Relaxed structures: amorphous Si82Na12Ca6 oxide

A learned potential made each cell by melting and quenching, and DFT then relaxed it at 0 K.

A cell of the glass, with its volume free (Ca2Na4O64Si30), relaxed in r2SCAN+rVV10:
100
Lattice="11.3629 0 0 0 11.3629 0 0 0 11.3629" pbc="T T T"
Si 3.678 5.239 0.025
Si 10.898 8.123 0.194
O 5.764 1.408 0.373
O 2.747 6.472 0.543
Si 1.068 6.188 0.61
O 11.024 9.658 0.723
O 8.062 6.084 0.852
O 3.596 4.074 1.155
O 8.035 3.027 1.322
O 3.956 10.892 1.305
Na 5.971 3.741 1.443
O 11.13 6.997 1.388
Si 5.288 0.464 1.581
O 0.59 0.594 1.842
O 10.595 2.808 1.864
O 7.627 8.389 1.901
O 1.244 5.181 2.004
Si 0.326 10.382 2.019
O 6.392 10.76 2.097
Si 9.03 2.401 2.331
Si 2.469 4.181 2.339
Si 7.583 6.775 2.273
O 1.774 9.709 2.27
O 9.104 0.746 2.483
O 1.903 2.684 2.508
O 3.94 8.544 2.539
Si 0.455 2.019 2.598
O 5.927 6.537 2.556
Si 3.32 10.055 2.581
O 4.901 1.57 2.729
Si 7.028 9.506 2.915
O 10.735 10.175 3.308
Si 4.976 7.594 3.404
Na 11.102 6.201 3.494
O 8.461 6.291 3.505
O 3.274 4.694 3.608
Si 9.395 11.025 3.668
O 8.968 2.879 3.931
O 5.997 8.746 3.905
O 8.204 10.006 3.86
O 3.544 11.046 3.88
Si 4.414 1.068 4.207
O 0.061 1.982 4.189
O 4.188 6.861 4.592
Si 9.956 2.031 4.919
Si 3.034 5.712 4.868
O 5.793 0.702 4.963
O 1.54 6.22 5.026
O 9.532 0.47 5.063
O 3.736 2.24 5.091
Ca 8.252 5.823 5.7
O 3.52 4.754 6.106
O 6.608 9.924 6.114
O 9.833 2.667 6.375
Si 3.867 3.216 6.415
Si 5.961 11.346 6.389
O 7.912 7.635 6.693
O 5.394 3.22 7.024
O 4.469 11.254 7.059
O 9.931 5.591 7.237
Ca 0.927 6.586 7.172
Si 7.042 8.814 7.224
O 6.97 0.784 7.385
O 2.895 2.606 7.531
O 2.854 7.707 7.489
O 0.396 1.643 7.685
O 7.765 4.233 7.706
O 5.585 8.285 7.744
Si 10.221 2.044 7.83
O 9.435 0.691 8.241
Si 6.259 3.864 8.235
O 1.056 4.79 8.282
Si 4.074 8.215 8.32
O 7.832 9.8 8.335
Si 1.793 1.863 8.441
Si 9.239 4.719 8.359
Si 7.969 0.042 8.46
O 5.669 5.307 8.646
Si 3.86 11.181 8.566
O 2.364 0.379 8.716
O 9.891 3.271 8.859
O 3.788 9.663 9.085
O 4.818 0.707 9.497
O 6.287 2.906 9.559
Si 1.537 4.326 9.686
O 4.354 7.338 9.71
O 1.506 2.677 9.814
O 8.983 5.428 9.834
O 7.447 0.532 9.926
Si 5.627 6.368 9.854
O 3.109 4.694 9.993
Si 6.104 1.4 10.149
O 7.022 7.159 10.05
Si 8.404 6.667 10.733
O 0.851 7.585 10.77
O 9.483 7.877 10.806
O 0.654 4.947 10.942
Na 2.941 8.642 11.065
O 5.265 5.547 11.234
Na 9.848 3.749 11.257

A cell of the glass, with its volume free (Ca2Na4O62Si29), relaxed in r2SCAN+rVV10:
97
Lattice="11.0852 0 0 0 11.0852 0 0 0 11.0852" pbc="T T T"
O 6.31 0.396 0.169
Si 0.38 3.071 0.248
Si 7.467 4.163 0.179
O 4.331 2.591 0.391
O 1.914 2.684 0.357
O 1.712 0.296 0.466
Si 3.005 1.455 0.538
O 7.871 2.613 0.498
O 5.973 4.537 0.648
O 3.847 7.213 0.58
O 0.23 4.54 0.873
O 10.477 1.991 1.029
O 10.365 7.004 1.006
Si 8.997 7.806 1.128
Si 4.684 3.849 1.333
O 8.426 4.914 1.283
Si 8.95 2.06 1.562
O 3.5 4.898 1.582
Si 6.804 0.157 1.678
O 7.545 7.266 1.704
Si 0.114 5.845 1.789
Si 3.189 6.451 1.842
O 8.399 0.556 1.852
O 6.578 9.675 1.913
Na 10.717 10.718 1.885
O 3.412 1.071 2.136
O 1.56 6.502 2.085
O 9.06 8.934 2.36
Si 7.438 8.582 2.711
O 5.996 0.929 2.82
O 4.927 3.24 2.837
O 9.024 2.979 2.92
Si 8.793 4.622 2.853
O 10.22 5.418 3.043
Si 4.59 1.682 3.106
O 3.932 7.141 3.094
Na 2.532 10.745 3.832
O 0.163 0.121 3.995
O 7.629 4.911 3.955
O 6.891 8.479 4.185
O 4.043 1.351 4.588
Si 3.722 7.591 4.638
Na 10.306 2.44 4.934
O 3.631 9.137 5.004
O 2.324 6.859 5.072
O 0.452 8.849 5.264
Si 0.084 10.438 5.37
O 5.043 6.981 5.46
O 9.451 4.602 5.635
Si 7.945 5.142 5.571
Si 6.492 7.797 5.632
O 7.687 6.723 5.807
Si 1.055 7.467 5.883
O 10.995 6.36 5.999
Si 4.27 1.856 6.15
O 9.742 10.679 6.163
O 1.179 0.05 6.382
O 5.824 1.381 6.459
O 3.875 3.312 6.458
O 6.326 8.857 6.808
O 7.15 4.458 6.875
Si 10.442 5.105 6.995
O 3.518 0.649 7.09
O 10.716 3.405 7.158
Na 4.781 5.155 7.16
Ca 4.144 9.428 7.224
O 1.656 7.795 7.39
Si 9.353 0.005 7.672
Si 1.992 0.595 7.655
O 7.97 0.799 7.697
Si 6.416 1.046 7.895
O 9.195 5.62 7.965
O 0.604 5.413 8.138
O 1.624 2.051 8.221
O 10.401 1.028 8.339
Si 7.655 5.249 8.311
Si 0.071 2.487 8.39
O 6.615 6.408 8.565
Si 1.084 6.849 8.625
O 9.213 9.721 8.566
O 1.842 10.571 8.835
O 5.749 10.833 8.752
Ca 6.647 8.496 9.047
O 5.949 2.058 9.121
O 10.918 7.717 9.232
O 4.378 8.356 9.255
O 2.309 6.658 9.65
O 7.759 4.381 9.709
Si 10.032 8.936 9.735
O 10.893 3.132 9.831
Si 5.344 0.821 10.042
Si 3.289 7.812 10.278
O 3.794 0.593 10.383
Si 1.494 10.283 10.411
O 10.95 9.983 10.565
O 8.787 8.441 10.707
O 2.252 8.946 10.809

A cell of the glass, with its volume free (Ca3Na4O63Si29), relaxed in r2SCAN+rVV10:
99
Lattice="11.3046 0 0 0 11.3046 0 0 0 11.3046" pbc="T T T"
Si 1.825 6.329 0.081
O 6.112 8.421 0.168
O 5.981 11.101 0.291
Si 5.025 1.087 0.404
Si 6.566 6.902 0.407
O 8.698 2.063 0.524
Si 10.301 2.399 0.497
Si 7.37 3.037 0.612
O 0.379 5.697 0.568
O 3.554 9.474 0.637
O 10.12 8.464 0.783
O 11.227 1.155 0.867
O 6.026 2.246 0.975
O 2.979 5.76 0.974
O 8.067 6.812 1.029
O 3.862 0.716 1.457
O 10.487 3.633 1.473
O 5.702 6.085 1.552
O 7.465 4.109 1.817
Si 3.249 10.555 1.827
Si 11.148 5.025 1.943
O 1.627 10.705 1.861
Si 0.295 0.237 2.14
Si 10.222 8.957 2.308
O 10.319 10.557 2.346
Si 6.517 5.149 2.636
O 10.011 5.931 2.617
Si 8.651 6.796 2.563
Na 3.766 6.893 2.714
O 0.192 8.3 3.032
O 8.912 8.32 3.047
O 0.958 4.644 3.066
O 3.865 10.145 3.252
O 0.411 1.141 3.471
O 7.53 6.078 3.49
O 5.476 4.428 3.611
O 3.184 3.112 4.065
O 2.455 8.239 4.135
Si 1.946 4.223 4.247
O 5.082 8.047 4.422
Si 0.937 8.658 4.418
Si 3.854 9.063 4.519
Si 4.259 4.246 4.633
O 3.076 5.417 4.551
O 0.734 10.218 4.813
Si 11.271 0.378 4.873
O 9.733 0.386 5.123
O 1.186 3.757 5.603
O 0.319 7.777 5.637
O 0.83 1.138 6.037
O 3.694 9.642 6.002
O 4.797 4.078 6.139
Ca 5.99 8.487 6.459
Ca 8.132 0.568 6.556
Si 1.323 2.537 6.672
O 6.26 10.658 6.776
Si 0.377 7.902 7.241
O 7.826 7.522 7.343
O 2.708 2.081 7.359
Ca 2.464 10.748 7.417
Si 4.831 4.537 7.697
O 0.258 9.483 7.652
O 1.814 7.368 7.755
O 0.369 3.026 7.93
O 4.002 5.93 7.882
O 10.508 6.979 7.876
O 6.384 4.716 8.102
O 9.349 10.989 8.118
Si 5.876 0.017 8.195
O 4.308 0.582 8.272
Si 8.915 7.049 8.354
O 6.883 1.217 8.478
Si 10.765 10.556 8.621
O 4.22 3.493 8.741
O 0.435 0.557 8.777
Si 2.896 6.724 8.774
Si 3.595 1.968 8.918
O 8.708 5.486 8.947
Na 11.031 5.012 9.208
Si 0.622 2.078 9.257
O 6.007 10.015 9.268
Si 7.237 4.989 9.439
O 2.365 10.095 9.577
O 3.663 7.822 9.689
O 2.131 2.241 9.796
O 2.026 5.743 9.793
O 9.007 7.867 9.758
Na 8.447 0.761 9.887
O 10.656 9.947 10.119
O 10.774 2.7 10.257
O 6.467 6.134 10.297
O 4.396 1.753 10.416
O 7.364 3.721 10.444
Si 2.77 8.96 10.573
Si 9.48 9.039 10.729
Si 6.527 9.829 10.785
O 8.157 9.976 10.957
Na 3.588 3.931 11.108
O 1.612 7.934 11.189

A cell of the glass, with its volume free (Ca2Na4O62Si29), relaxed in r2SCAN+rVV10:
97
Lattice="11.22 0 0 0 11.22 0 0 0 11.22" pbc="T T T"
Ca 0.275 5.562 0.149
Si 0.403 10.261 0.084
Si 3.588 5.382 0.202
O 9.438 4.047 0.28
O 4.873 4.36 0.332
O 5.085 9.863 0.379
O 2.24 4.711 0.672
O 4.268 1.227 0.759
Si 6.375 4.003 0.764
O 3.993 6.764 0.953
Na 2.482 2.471 1.155
O 8.511 1.205 1.301
O 7.338 5.145 1.383
Si 4.703 11.106 1.404
O 9.858 6.275 1.538
Si 8.974 4.985 1.609
Na 7.005 9.053 1.616
O 0.398 9.812 1.625
O 6.386 2.731 1.768
O 6.213 0.056 2.125
Si 7.168 1.377 2.175
O 3.593 10.442 2.376
Si 4.236 6.787 2.57
O 5.737 7.487 2.772
O 9.283 3.998 2.882
O 4.207 5.345 3.187
O 3.207 7.886 3.187
Si 0.24 10.23 3.176
O 0.156 0.612 3.329
Si 3.12 9.444 3.547
O 7.657 1.525 3.702
O 10.113 9.519 3.754
O 2.162 2.35 3.872
O 1.575 9.726 3.931
O 7.634 8.49 4.019
O 7.338 5.837 4.219
Si 6.548 7.262 4.161
Si 0.834 1.667 4.4
Si 9.945 4.017 4.362
Ca 3.789 3.742 4.536
O 10.762 5.414 4.558
O 10.87 2.758 4.681
O 5.251 1.122 4.796
Si 9.01 8.945 4.78
O 4.127 9.821 4.763
Si 6.694 1.881 4.935
O 6.28 3.451 4.952
Si 7.288 4.696 5.38
O 5.541 7.26 5.428
O 8.739 4.016 5.472
O 9.533 7.62 5.53
Si 4.711 11.028 5.635
Si 10.691 6.501 5.745
O 1.036 0.804 5.8
O 8.591 10.13 5.803
O 0.887 7.275 5.852
O 7.477 1.361 6.244
O 4.037 5.059 6.315
O 6.006 10.451 6.43
O 3.538 0.4 6.57
Si 5.192 6.108 6.585
O 1.919 9.576 6.632
Si 7.524 11.004 6.636
O 6.669 5.338 6.721
Si 1.976 11.19 6.808
O 10.362 5.717 7.116
Si 1.274 8.198 7.125
O 4.914 6.963 7.941
O 11.108 8.538 7.914
O 2.242 7.317 8.072
O 7.932 10.976 8.181
O 1.608 0.26 8.343
Na 2.327 3.93 8.668
Si 10.329 5.251 8.653
O 8.953 4.385 8.905
Si 3.625 7.108 8.89
O 8.781 8.721 9.198
O 0.357 4.539 9.289
Si 10.318 8.237 9.286
O 6.199 9.383 9.345
Si 7.713 9.906 9.354
O 4.031 11.015 9.431
O 10.236 6.649 9.578
Si 2.546 0.548 9.661
O 3.46 5.777 9.813
O 3.805 8.415 9.807
O 2.726 2.097 9.855
O 8.952 1.908 9.988
Si 4.75 9.688 10.027
Na 4.935 2.207 10.115
Si 8.626 3.482 10.195
O 7.024 3.516 10.547
O 11.148 8.937 10.485
O 8.019 10.689 10.745
O 1.823 10.865 10.849
O 10.535 0.218 11.107
Si 9.023 0.717 11.075

A cell of the glass, with its volume free (Ca2Na6O65Si30), relaxed in r2SCAN+rVV10:
103
Lattice="11.3057 0 0 0 11.3057 0 0 0 11.3057" pbc="T T T"
Si 8.408 0.487 0.09
Si 5.822 2.039 0.216
Si 8.261 7.747 0.174
O 6.64 7.85 0.187
Si 0.52 4.374 0.29
O 8.672 6.2 0.264
O 10.169 4.178 0.394
O 7.215 1.328 0.774
O 2.624 10.773 0.927
Na 2.585 6.828 1.017
O 4.236 8.564 1.165
O 9.29 11.096 1.233
Na 2.32 2.025 1.251
Si 9.295 5.147 1.4
O 8.903 8.526 1.425
O 0.118 9.551 1.415
O 4.76 1.921 1.461
Na 5.988 5.111 1.556
O 0.945 4.078 1.877
Si 9.859 9.732 1.881
Si 3.684 9.9 1.91
Si 1.372 10.414 1.977
O 8.097 4.451 2.154
O 10.408 5.933 2.319
O 4.843 10.83 2.535
O 0.847 0.503 2.554
O 4.281 6.143 2.577
Si 4.861 1.143 2.912
Si 0.439 5.226 2.933
O 2.415 9.509 2.907
O 10.128 2.12 3.02
O 1.694 6.238 3.15
Ca 8.109 2.603 3.432
O 9.809 9.812 3.47
O 3.405 1.445 3.583
O 3.114 4.043 3.587
Si 3.212 5.694 3.624
Si 0.034 1.415 3.69
O 6.02 1.703 3.824
O 0.038 4.591 4.337
O 1.168 2.337 4.377
Si 2.708 2.7 4.353
O 10.968 0.407 4.915
Si 10.175 10.336 4.946
O 3.319 6.108 5.22
O 11.136 9.225 5.618
O 8.009 2.504 5.695
O 8.774 10.587 5.726
Ca 5.808 2.846 5.902
O 3.265 2.933 5.851
Si 11.13 4.754 5.912
O 8.468 8.037 5.887
O 10.177 6.057 6.008
O 6.267 9.618 5.966
O 6.437 4.999 6.191
Si 7.831 9.452 6.357
O 10.326 3.493 6.485
O 1.28 5.032 6.601
Si 2.441 6.179 6.57
O 1.63 7.576 6.662
O 3.62 9.834 6.771
Si 9.339 7.092 6.87
O 2.341 0.812 7.002
Si 8.896 2.861 6.955
Si 0.48 8.644 6.969
Si 5.168 9.564 7.16
Si 3.136 2.203 7.323
Si 7.137 5.218 7.574
O 10.502 7.922 7.739
Si 2.551 10.682 7.696
O 4.658 2.156 7.764
O 5.273 8.081 7.82
O 1.181 9.829 7.824
O 9.233 1.554 7.865
O 3.451 6.108 7.882
O 8.303 6.364 7.87
O 7.982 3.837 7.99
O 7.931 9.464 7.977
O 5.591 10.757 8.185
O 2.267 3.055 8.411
Si 4.769 6.763 8.592
O 5.949 5.631 8.699
O 11.041 4.097 9.035
Si 10.099 0.97 9.08
O 0.319 1.446 9.069
O 10.022 10.639 9.084
Si 0.846 3.007 9.246
O 3.205 10.944 9.172
Na 4.586 3.724 9.37
Si 8.682 9.764 9.352
Na 10.755 6.276 9.59
Si 4.788 11.071 9.557
O 8.928 8.346 10.116
Na 8.451 3.664 10.24
O 4.447 7.239 10.153
O 5.177 1.105 10.34
O 7.792 10.657 10.394
O 9.33 1.457 10.467
O 5.16 9.822 10.514
O 1.286 3.103 10.854
O 6.065 3.52 11.052
Si 5.15 8.36 11.131
O 0.992 5.813 11.153

A cell of the glass, with its volume free (Ca2Na4O64Si30), relaxed in r2SCAN+rVV10:
100
Lattice="11.2821 0 0 0 11.2821 0 0 0 11.2821" pbc="T T T"
Si 2.915 10.229 0.011
O 4.915 5.74 0.355
O 10.529 4.391 0.527
Si 6.451 6.405 0.457
O 2.745 8.718 0.503
Si 4.461 4.226 0.917
Si 0.125 3.126 1.026
O 5.907 7.921 1.016
O 3.775 11.194 1.017
O 6.294 10.506 1.07
Si 7.059 9.08 1.16
O 10.474 1.832 1.298
O 5.811 3.429 1.281
O 7.479 5.784 1.426
O 7.856 1.722 1.561
O 1.802 6.255 1.989
Si 5.046 11.081 1.992
Si 9.291 1.279 2.218
O 3.482 4.302 2.187
Si 6.546 2.392 2.262
O 0.959 3.633 2.304
Ca 3.693 7.445 2.306
Na 0.667 8.189 2.334
O 9.391 10.954 2.362
O 7.822 8.865 2.548
O 5.467 1.226 2.582
Si 1.984 4.849 2.696
O 4.75 10.061 3.211
Na 7.13 6.742 3.356
O 2.444 8.859 3.509
Si 8.786 9.881 3.464
O 9.462 2.022 3.645
O 7.032 3.053 3.659
O 10.045 8.836 3.806
O 4.889 6.341 3.919
Si 3.479 9.772 4.248
O 1.887 5.016 4.338
Si 8.393 2.835 4.522
O 8.024 10.47 4.674
O 0.083 6.844 4.849
O 2.924 11.178 4.845
O 9.04 4.249 4.977
O 8.756 6.873 5.056
Si 10.1 7.812 5.062
Si 5.163 5.639 5.313
O 6.752 5.294 5.452
Si 1.342 6.021 5.486
O 4.252 9.022 5.501
O 4.33 4.271 5.649
Si 8.31 5.474 5.748
O 8.07 1.97 5.843
O 2.405 7.162 5.946
Na 6.438 10.373 6.106
O 2.833 2.11 6.207
Si 2.593 0.508 6.304
O 10.096 8.617 6.449
Si 3.772 7.807 6.48
O 4.897 6.661 6.578
O 1.068 0.182 6.726
Si 4.045 3.072 6.666
O 5.376 2.111 6.821
O 0.902 5.266 6.86
O 9.829 0.444 7.192
Si 8.767 1.615 7.244
O 8.657 5.458 7.334
O 3.541 11.12 7.421
Si 11.239 0.069 7.882
O 9.384 2.968 7.885
O 3.632 8.51 7.954
Si 10.387 8.487 8.03
O 7.494 1.165 8.194
Si 6.255 2.231 8.175
O 3.786 3.598 8.198
O 6.89 3.723 8.241
O 5.835 10.055 8.248
O 0.158 7.334 8.298
Si 8.437 4.207 8.357
Si 0.905 5.881 8.399
Si 4.276 10.017 8.353
O 11.076 9.872 8.503
O 8.965 8.262 8.816
O 0.235 1.068 9.12
O 2.326 6.027 9.051
O 11.168 5.019 9.341
O 2.774 1.56 9.52
O 5.351 1.954 9.497
Si 3.883 2.713 9.559
O 8.709 4.561 9.891
O 3.764 10.089 9.9
Na 6.94 10.952 9.932
Ca 3.54 7.374 10.06
O 7.04 6.829 10.234
Si 8.461 7.669 10.234
Si 1.372 1.239 10.256
Si 10.069 5.205 10.509
O 9.69 6.77 10.828
O 3.769 3.571 10.903
O 1.552 11.1 11.031
O 1.088 2.542 11.151
O 8.089 8.985 11.171
